Relaxed structures: amorphous Hf69Si12Al11Nb8 oxide

A learned potential made each cell by melting and quenching, and DFT then relaxed it at 0 K.

A cell of the glass, with its volume free (Al3Hf23Nb3O66Si4), relaxed in r2SCAN+rVV10:
99
Lattice="10.5767 0 0 0 10.5767 0 0 0 10.5767" pbc="T T T"
Hf 9.474 0.343 0.372
Hf 7.043 2.648 0.733
O 0.547 4.227 0.724
O 8.124 6.49 0.659
O 1.64 6.873 0.685
O 4.009 9.468 0.695
O 5.756 7.622 0.809
O 5.55 4.156 0.96
Hf 2.426 4.897 1.146
O 1.614 1.351 1.174
O 7.952 9.839 1.159
O 5.638 1.128 1.346
Hf 10.154 6.141 1.342
O 8.96 2.108 1.388
Hf 3.616 7.602 1.377
Hf 3.609 1.606 1.485
Si 6.94 6.884 1.634
Hf 5.971 9.707 1.593
Al 10.061 3.355 1.933
O 10.125 10.556 2.33
O 9.248 4.797 2.401
O 3.932 5.805 2.455
O 6.904 3.137 2.739
O 3.224 3.442 2.66
O 6.481 5.805 2.739
O 9.981 7.699 2.704
O 7.286 8.041 2.78
O 1.193 5.565 2.866
O 3.164 0.33 3.008
O 2.468 8.057 3
O 4.852 8.536 3.045
Nb 5.212 4.198 3.094
Hf 1.154 0.701 3.217
O 0.633 2.748 3.166
Hf 8.777 9.38 3.197
O 7.043 0.076 3.548
Hf 0.895 7.339 4.031
Al 6.98 1.894 4.127
O 5.143 2.369 4.059
Hf 1.715 4.107 4.229
Hf 5.717 7.077 4.295
O 0.996 9.443 4.393
Hf 3.315 9.261 4.515
O 8.568 2.408 4.691
O 5.333 5.054 4.71
O 0.271 1.121 5.039
O 8.708 9.675 5.208
O 5.011 10.053 5.182
O 1.657 5.831 5.335
O 4.073 7.4 5.376
Al 6.805 10.025 5.448
O 2.639 0.541 5.482
O 10.058 7.212 5.505
O 6.898 8.019 5.544
Si 9.863 2.3 5.578
O 3.056 3.387 5.559
O 0.098 3.772 5.581
Hf 4.415 1.411 5.725
O 6.561 1.24 5.88
O 2.317 8.76 6.392
Hf 0.997 10.347 6.546
Hf 0.04 5.577 6.7
Hf 8.681 8.198 6.715
O 9.925 1.735 7.13
Si 3.434 3.723 7.116
O 4.807 2.852 7.217
O 8.704 6.192 7.204
Hf 3.281 7.199 7.285
O 7.138 9.852 7.346
O 4.64 0.428 7.624
O 7.624 2.91 7.603
O 10.359 8.986 7.638
O 3.834 5.192 7.7
O 1.341 6.551 7.83
O 2.198 3.17 7.999
O 4.995 8.216 8.042
Hf 6.367 1.4 8.123
O 1.939 0.272 8.304
O 9.958 4.403 8.293
Si 6.423 8.865 8.489
Nb 9.113 2.77 8.673
O 7.665 7.853 8.694
O 6.251 5.499 9.098
O 2.745 8.234 9.089
Hf 3.834 9.935 9.147
Hf 8.295 5.81 9.174
Hf 0.761 7.991 9.337
Hf 1.865 1.95 9.545
O 5.745 2.693 9.605
O 5.982 9.948 9.642
O 7.932 1.285 9.661
O 10.45 1.715 9.687
Nb 4.886 4.505 9.713
O 10.048 6.573 9.854
O 3.585 1.069 10.105
O 8.224 3.939 10.108
O 0.109 9.472 10.416
O 3.81 5.886 10.479
O 3.126 3.377 10.576

A cell of the glass, with its volume free (Al4Hf23Nb2O65Si4), relaxed in r2SCAN+rVV10:
98
Lattice="10.6087 0 0 0 10.6087 0 0 0 10.6087" pbc="T T T"
Al 8.537 2.814 0.11
O 3.635 1.785 0.24
Hf 5.042 3.398 0.259
Hf 0.751 4.78 0.451
Hf 5.457 0.221 0.576
O 2.515 5.896 0.606
Si 0.212 8.133 0.631
O 7.131 3.787 0.672
O 1.111 2.622 0.805
O 10.478 6.548 0.914
O 1.672 8.444 1.173
O 9.604 8.987 1.22
O 6.965 7.53 1.264
Hf 7.977 5.511 1.485
O 8.96 1.903 1.589
O 7.05 10.263 1.631
O 5.692 1.893 1.815
O 4.015 10.269 1.878
O 9.644 4.437 2.026
O 4.278 4.108 2.076
Al 3.026 8.844 2.112
O 4.142 7.469 2.181
O 1.372 4.537 2.511
Hf 3.048 5.692 2.5
Al 5.81 7.208 2.596
Hf 8.296 8.794 2.637
Hf 0.185 2.602 2.747
O 6.389 5.56 2.792
Hf 7.35 1.419 2.897
O 8.891 6.699 3.028
O 1.85 1.652 3.234
O 1.505 6.92 3.307
Nb 10.527 5.781 3.457
Hf 3.54 0.728 3.681
O 2.635 9.376 3.733
O 6.534 8.208 3.819
Hf 5.41 4.045 3.891
O 7.136 3.087 3.964
O 9.965 8.922 3.967
O 7.98 10.376 3.983
O 9.701 1.658 4.207
O 5.661 0.484 4.263
O 10.434 4.015 4.312
O 4.019 5.735 4.284
O 4.309 2.547 4.606
Hf 1.169 8.459 4.789
O 0.106 6.335 5.26
Hf 6.4 9.588 5.313
Hf 9.569 10.525 5.276
O 0.953 10.412 5.431
O 3.53 0.312 5.693
Hf 9.727 3.056 5.915
O 5.655 4.937 5.883
Hf 4.162 6.504 6.13
O 2.39 7.556 6.134
O 5.012 8.344 6.133
Al 4.733 1.643 6.19
O 8.187 9.405 6.363
O 0.933 2.405 6.451
O 8.757 1.367 6.582
O 8.181 4.257 6.565
O 10.519 8.329 6.675
Hf 1.959 0.755 6.934
O 6.162 2.564 6.911
Si 6.584 4.137 6.943
O 5.735 0.071 7.132
O 3.425 2.365 7.15
O 2.839 5.425 7.237
Hf 0.769 6.458 7.199
O 10.595 4.483 7.269
Hf 2.035 3.599 7.858
Nb 9.142 8.678 8.05
O 0.674 10.25 8.047
Hf 4.499 9.108 8.064
Hf 7.358 1.108 8.159
O 4.807 7.002 8.244
O 9.679 6.678 8.276
O 7.466 7.865 8.269
O 6.663 4.884 8.377
O 3.088 10.427 8.436
Hf 8.772 4.886 8.581
O 8.308 2.669 8.948
O 8.473 10.234 8.916
O 1.561 2.088 9.019
O 2.628 8.16 8.968
O 1.355 5.321 9.141
Si 1.626 9.56 9.204
O 3.654 3.979 9.383
Hf 3.382 5.982 9.413
O 0.236 8.534 9.636
O 6.077 1.558 9.776
Hf 6.376 7.115 9.795
O 5.444 9.122 9.859
O 9.722 4.072 10.161
O 8.042 6.062 10.163
O 1.675 0.006 10.519
Si 2.048 1.593 10.495
O 5.124 5.714 10.557

A cell of the glass, with its volume free (Al3Hf23Nb3O66Si4), relaxed in r2SCAN+rVV10:
99
Lattice="10.8108 0 0 0 10.8108 0 0 0 10.8108" pbc="T T T"
Hf 0.489 2.362 0.048
O 4.478 6.892 0.011
O 6.018 8.781 0.008
O 9.417 5.256 0.309
O 9.452 9.428 0.486
O 9.278 1.761 0.584
O 7.169 0.016 1.02
O 4.832 1.761 1.05
O 1.917 6.391 1.236
O 2.338 2.242 1.439
O 3.623 9.027 1.414
O 3.897 4.451 1.494
Al 4.706 6.009 1.494
O 0.823 9.067 1.539
Nb 1.963 4.58 1.598
Hf 5.156 10.586 1.597
O 0.204 3.537 1.771
Hf 8.217 5.416 1.795
O 7.503 3.158 1.91
O 6.201 5.323 1.985
Hf 5.512 3.23 2.349
O 8.616 7.334 2.309
Hf 8.098 1.293 2.352
Hf 2.251 7.978 2.393
Hf 9.862 8.806 2.537
O 4.163 6.93 2.852
Si 2.67 1.777 3.023
O 3.526 0.391 3.089
O 6.168 1.106 3.094
O 9.451 10.71 3.119
O 9.082 4.759 3.427
O 5.439 9.364 3.406
O 1.637 4.79 3.466
O 3.749 2.896 3.613
O 0.584 7.882 3.672
O 1.206 1.845 3.817
Hf 0.024 3.678 3.833
Si 4.631 8.046 3.949
O 9.211 2.214 4.114
O 6.123 3.598 4.314
O 3.06 8.575 4.254
Hf 5.014 0.164 4.78
Hf 10.302 0.667 5.034
Hf 8.008 3.982 5.034
O 5.405 7.432 5.168
O 10.027 9.412 5.241
Hf 1.231 8.642 5.439
O 10.186 4.466 5.581
O 6.529 0.942 5.686
O 3.735 1.381 5.732
Hf 4.495 3.396 5.656
O 1.347 10.624 5.782
O 4.154 5.268 6.022
O 7.358 5.328 6.175
O 4.671 9.692 6.348
O 0.253 2.079 6.468
O 8.961 0.373 6.585
Hf 4.42 7.007 6.843
O 2.525 7.784 6.754
O 8.395 3.071 6.902
O 2.749 3.297 6.893
Hf 2.124 1.363 7.03
O 0.066 7.891 6.987
O 5.838 3.086 7.158
Nb 9.601 9.441 7.277
Hf 10.307 3.822 7.443
Hf 7.199 1.382 7.465
O 6.074 6.486 7.937
Si 4.648 10.079 7.931
Hf 7.075 4.562 8.03
O 0.888 5.122 8.126
O 8.101 8.959 8.167
O 3.333 0.219 8.267
O 5.983 0.052 8.386
O 8.992 5.221 8.402
Hf 1.477 7.072 8.386
O 3.289 6.067 8.536
O 10.783 10.144 8.508
Hf 2.743 4.135 8.732
O 4.609 8.57 8.659
O 1.754 2.196 8.997
O 8.37 0.553 9.243
O 10.016 2.682 9.252
O 7.387 2.808 9.297
O 4.182 3.073 9.539
O 10.692 7.468 9.636
Al 9.369 6.314 9.762
Nb 6.13 6.995 9.757
O 2.231 8.482 9.803
Si 8.653 2.017 9.89
O 6.571 5.253 10.067
O 7.984 7.43 10.124
Hf 7.778 9.619 10.235
Hf 3.386 1.458 10.326
Hf 0.537 9.465 10.377
O 1.588 4.128 10.536
Al 3.934 8.716 10.451
O 4.27 10.529 10.528
O 1.265 0.499 10.764

A cell of the glass, with its volume free (Al4Hf23Nb2O65Si4), relaxed in r2SCAN+rVV10:
98
Lattice="10.8206 0 0 0 10.8206 0 0 0 10.8206" pbc="T T T"
O 4.974 3.377 0.133
O 5.863 6.219 0.19
O 4.284 10.277 0.154
O 3.2 5.659 0.307
O 8.295 4.45 0.499
O 7.898 10.446 0.64
Hf 10.172 4.855 1.055
O 10.779 9.215 1.166
O 9.071 6.666 1.295
Hf 8.893 8.644 1.32
O 1.022 5.975 1.459
O 0.673 0.953 1.588
O 6.691 2.144 1.722
Hf 4.115 9.047 1.711
O 2.779 3.162 1.792
Hf 4.743 2.629 2.102
O 6.182 8.971 2.051
Si 0.844 10.193 2.123
Hf 6.937 0.176 2.294
Hf 2.852 5.339 2.256
O 2.376 9.796 2.26
O 10.364 3.334 2.407
O 4.827 0.575 2.493
O 3.265 7.24 2.706
O 8.783 1 2.8
Hf 1.283 2.473 2.967
O 4.678 4.447 3.048
O 8.456 9.203 3.25
O 8.237 3.955 3.501
O 7.652 6.796 3.553
O 0.225 10.127 3.637
Al 9.232 2.511 3.651
O 2.449 1.1 3.831
O 1.724 4.352 3.878
O 4.578 9.305 3.879
Hf 6.481 8.379 4.095
O 10.776 1.733 4.443
O 5.205 2.274 4.398
O 6.876 10.641 4.419
Hf 4.186 0.402 4.496
Nb 8.344 5.475 4.538
O 5.155 6.956 4.511
Hf 9.16 10.685 4.451
O 10.307 5.427 4.633
Hf 3.398 7.791 4.725
Al 5.188 4.06 4.758
Si 0.996 5.164 5.13
O 8.432 1.786 5.171
O 1.92 6.506 5.299
Hf 1.226 0.215 5.383
O 2.732 9.699 5.385
O 6.743 4.627 5.46
O 3.968 4.465 5.891
O 10.303 10.032 6.048
Hf 6.82 1.215 6.155
O 2.379 1.712 6.222
O 6.645 8.485 6.162
O 8.408 6.255 6.34
O 5.037 0.126 6.359
O 1.167 4.558 6.645
O 3.914 7.415 6.828
O 6.187 2.825 7.184
Hf 3.154 5.572 7.199
Al 7.707 7.619 7.263
Hf 4.902 9.173 7.351
O 1.272 0.002 7.528
O 7.787 0.316 7.531
Hf 7.439 4.594 7.464
Si 2.1 1.425 7.785
O 9.272 4.055 7.827
O 8.936 8.677 7.891
Nb 10.626 9.489 8.043
O 7.184 6.396 8.442
O 0.92 2.299 8.533
O 3.432 9.609 8.539
O 3.461 1.67 8.602
Hf 0.233 4.304 8.637
O 4.38 4.711 8.667
O 6.23 9.111 8.739
O 1.864 5.616 8.822
Hf 5.124 2.654 8.9
O 0.771 8.183 8.886
O 6.847 4.002 9.328
Hf 7.704 10.266 9.375
O 9.959 10.581 9.378
O 6.414 1.276 9.656
O 10.405 5.809 9.958
Si 3.007 9.859 10.059
O 1.76 0.06 10.157
O 8.13 8.248 10.324
Hf 0.232 1.406 10.39
O 9.126 1.812 10.4
Al 4.691 5.102 10.393
Hf 7.685 6.259 10.434
Hf 1.477 6.798 10.376
O 0.344 3.481 10.605
Hf 7.486 2.692 10.78
O 2.749 8.364 10.804

A cell of the glass, with its volume free (Al5Hf23Nb3O69Si4), relaxed in r2SCAN+rVV10:
104
Lattice="10.849 0 0 0 10.849 0 0 0 10.849" pbc="T T T"
Hf 2.964 6.257 0.198
O 7.83 2.624 0.361
Hf 7.904 8.915 0.425
O 7.611 5.224 0.549
O 0.792 6.529 0.511
O 10.49 3.906 0.552
Hf 2.229 0.713 0.701
O 2.741 8.174 0.864
O 5.802 9.028 0.869
O 9.898 1.137 0.995
O 10.148 9.022 1.257
O 3.869 10.419 1.259
O 4.591 6.602 1.518
Al 3.88 3.786 1.727
O 5.686 3.967 1.739
O 2.501 4.901 1.768
O 2.898 2.25 1.857
O 7.663 7.548 1.914
Hf 9.28 2.936 2.005
Hf 0.455 5.247 2.012
Nb 4.253 8.38 1.964
O 8.012 10.061 2.167
O 9.39 5.203 2.483
Hf 10.067 10.567 2.473
O 1.335 10.827 2.544
Hf 7.473 5.59 2.552
O 0.345 3.21 2.952
O 7.747 3.549 3.077
Al 5.982 3.266 3.342
O 8.922 1.283 3.472
O 6.153 1.545 3.519
O 3.118 8.637 3.484
O 4.101 3.521 3.634
Hf 7.634 8.689 3.62
Hf 2.11 2.72 3.714
O 0.89 6.237 3.685
O 5.629 8.31 3.673
Al 2.271 10.131 4.094
Si 7.498 1.132 4.289
O 6.122 4.863 4.29
O 7.896 6.815 4.283
O 9.547 9.643 4.322
O 2.283 1.062 4.778
O 3.398 6.266 4.85
Si 1.799 5.848 4.912
O 7.055 10.421 4.865
O 2.093 4.224 5.087
O 1.105 9.307 5.064
Hf 4.353 8.072 5.284
O 3.786 10.021 5.317
Hf 4.466 4.521 5.604
O 7.562 1.873 5.735
Si 10.501 9.395 5.701
Hf 7.435 5.682 5.862
O 9.235 4.955 5.97
O 4.577 2.511 6.096
O 1.242 6.52 6.289
O 9.717 8.1 6.304
Hf 3.521 0.814 6.431
O 5.457 6.36 6.351
O 5.945 8.733 6.543
Si 6.618 10.192 6.476
O 6.4 4.123 6.716
O 10.636 10.435 7.015
O 5.561 0.449 7.078
Hf 10.169 6.092 7.233
O 3.536 7.703 7.232
Nb 6.478 2.361 7.263
O 7.948 10.261 7.329
O 3.605 4.506 7.519
O 7.974 6.822 7.531
O 2.262 1.931 7.662
O 2.533 10.32 7.732
O 0.73 4.741 7.793
Hf 2.397 5.991 8.014
Hf 8.765 8.678 8.222
Hf 5.682 7.156 8.322
Hf 0.911 0.548 8.437
O 7.768 2.163 8.533
Al 2.989 8.831 8.469
O 10.579 7.752 8.558
O 5.359 2.808 8.903
O 10.274 1.899 8.99
O 9.471 5.039 9.025
Hf 3.34 3.064 9.141
O 6.593 5.48 9.237
O 4.531 9.199 9.231
O 6.991 8.366 9.344
O 4.173 6.408 9.401
O 2.027 7.636 9.359
Hf 0.172 3.755 9.516
O 2.087 4.756 9.734
O 9.229 9.981 9.816
Al 8.236 5.925 9.893
O 3.89 1.048 10.146
Hf 8.678 1.155 10.071
O 1.662 2.16 10.131
O 1.216 10.261 10.148
O 6.87 0.129 10.419
O 9.034 7.427 10.381
Hf 0.251 8.251 10.461
Nb 5.085 10.442 10.516
Hf 6.269 3.885 10.559
O 4.187 3.965 10.795

A cell of the glass, with its volume free (Al3Hf23Nb3O66Si4), relaxed in r2SCAN+rVV10:
99
Lattice="10.6759 0 0 0 10.6759 0 0 0 10.6759" pbc="T T T"
O 3.496 3.346 0.074
Al 4.372 8.151 0.095
Al 1.665 3.329 0.16
O 1.12 1.559 0.29
O 4.614 6.373 0.307
Hf 2.416 10.41 0.269
Hf 8.527 0.694 0.462
O 7.651 2.566 0.509
Nb 9.884 5.37 0.831
O 8.918 6.913 1.039
Hf 10.338 8.442 1.189
Hf 5.489 0.105 1.408
O 8.746 9.559 1.506
Hf 4.942 4.815 1.63
O 3.448 0.77 1.698
O 0.668 6.663 1.69
O 0.979 10.104 1.666
O 5.071 8.716 1.761
O 5.41 2.326 2.017
O 1.513 3.397 1.995
O 9.321 4.138 2.043
O 9.541 1.426 2.176
O 7.286 0.697 2.295
O 6.691 4.616 2.304
Hf 0.849 1.428 2.459
Hf 7.684 2.929 2.492
O 2.757 8.142 2.729
O 4.871 6.413 2.942
Si 4.318 7.968 3.044
O 10.261 8.465 3.228
Nb 4.197 1.82 3.45
O 5.051 0.016 3.48
O 4.009 3.92 3.451
Hf 8.895 10.094 3.453
Hf 1.211 7.207 3.62
O 2.382 1.825 3.883
Hf 1.872 4.078 4.018
O 0.099 2.87 4.123
O 7.24 9.055 4.062
O 10.629 0.392 4.239
O 2.756 5.952 4.31
O 8.015 3.309 4.551
O 0.372 5.517 4.572
O 4.52 8.241 4.653
O 8.093 0.778 4.937
Hf 4.73 5.654 4.939
O 5.134 1.667 5.147
O 6.715 6.197 5.057
Hf 6.275 10.51 5.208
Nb 9.54 2.231 5.307
O 1.492 8.297 5.318
O 9.343 9.07 5.494
Hf 7.783 7.825 5.621
O 2.426 3.764 5.888
O 5.586 4.092 5.857
Hf 0.398 9.946 5.859
Hf 7.593 4.664 6.214
Al 10.479 5.435 6.248
O 2.368 10.393 6.299
O 9.646 3.851 6.401
O 8.962 6.314 6.358
Hf 3.28 8.29 6.415
O 6.458 8.87 6.591
O 10.562 1.35 6.74
O 4.338 6.518 6.795
Hf 5.456 2.399 7.04
O 6.304 0.547 7.159
O 7.419 2.936 7.385
O 3.557 1.74 7.526
O 0.906 5.553 7.603
Si 3.093 0.23 7.65
O 4.237 9.737 7.66
Hf 2.351 4.13 7.777
O 10.557 9.81 7.822
O 2.087 7.96 7.891
O 6.892 5.314 8.094
O 4.452 3.892 8.246
O 8.141 8.97 8.609
Hf 6.22 9.737 8.607
Hf 0.185 1.188 8.79
Hf 5.149 5.994 8.845
O 2.091 0.161 8.947
O 1.3 2.896 8.906
O 3.112 5.653 8.992
Si 9.682 9.084 8.965
O 5.414 7.953 9.241
O 9.075 1.813 9.34
O 5.657 1.985 9.293
Hf 7.693 3.465 9.368
Hf 1.566 6.825 9.369
Si 4.741 3.207 9.742
O 10.402 7.792 9.67
O 9.034 4.739 9.919
O 10.058 10.231 10.132
O 5.823 4.323 10.306
O 4.399 10.02 10.417
O 6.847 10.522 10.443
O 0.96 4.974 10.504
O 2.511 8.289 10.584
